Relaxed structures from a DFT study of gaseous TiCp2Cl; name: chlorobis(cyclopentadienyl)titanium

They can include metastable forms and fragments. An ion may have rearranged or come apart. Learned potentials proposed many of the starting structures.

The neutral form of TiCp2Cl (10 C, 1 Cl, 10 H and 1 Ti atoms, doublet), relaxed in ωB97X-D3(BJ):
22
pbc="F F F"
Ti -0.418 0.078 -0.354
C 1.15 1.291 0.899
C -0.073 2.01 0.919
C -0.342 2.431 -0.408
C 0.699 1.96 -1.245
C 1.621 1.249 -0.44
H 1.636 0.842 1.764
H -0.686 2.214 1.797
H -1.228 2.967 -0.742
H 0.747 2.08 -2.327
H 2.527 0.751 -0.787
C -1.516 -1.803 0.563
C -0.444 -1.465 1.424
C 0.765 -1.65 0.704
C 0.442 -2.083 -0.607
C -0.97 -2.187 -0.687
H -2.578 -1.73 0.796
H -0.532 -1.118 2.454
H 1.771 -1.479 1.085
H 1.15 -2.309 -1.404
H -1.543 -2.453 -1.573
Cl -2.176 0.405 -1.831

The cation of TiCp2Cl (10 C, 1 Cl, 10 H and 1 Ti atoms, charge +1, singlet), relaxed in ωB97X-D3(BJ):
22
pbc="F F F"
Ti -0.435 0.083 -0.33
C 1.121 1.27 0.921
C -0.085 2.012 0.905
C -0.342 2.41 -0.435
C 0.685 1.881 -1.251
C 1.587 1.162 -0.416
H 1.596 0.85 1.807
H -0.706 2.247 1.772
H -1.201 2.982 -0.781
H 0.748 1.98 -2.336
H 2.491 0.646 -0.742
C -1.502 -1.77 0.538
C -0.426 -1.42 1.403
C 0.786 -1.616 0.691
C 0.459 -2.03 -0.624
C -0.956 -2.15 -0.709
H -2.566 -1.715 0.775
H -0.515 -1.093 2.441
H 1.793 -1.463 1.076
H 1.169 -2.235 -1.427
H -1.524 -2.439 -1.592
Cl -2.174 0.41 -1.688

The anion of TiCp2Cl (10 C, 1 Cl, 10 H and 1 Ti atoms, charge -1, triplet), relaxed in ωB97X-D3(BJ):
22
pbc="F F F"
Ti -0.378 0.074 -0.308
C 0.918 1.468 1.107
C -0.264 2.209 0.821
C -0.267 2.485 -0.567
C 0.902 1.929 -1.148
C 1.636 1.295 -0.107
H 1.213 1.085 2.084
H -1.038 2.492 1.535
H -1.075 2.967 -1.115
H 1.169 1.959 -2.204
H 2.582 0.764 -0.222
C -1.399 -1.841 0.724
C -0.147 -1.594 1.352
C 0.878 -1.814 0.393
C 0.263 -2.198 -0.832
C -1.136 -2.21 -0.621
H -2.385 -1.738 1.178
H 0 -1.282 2.387
H 1.948 -1.693 0.563
H 0.774 -2.422 -1.77
H -1.891 -2.385 -1.386
Cl -2.303 0.45 -1.864
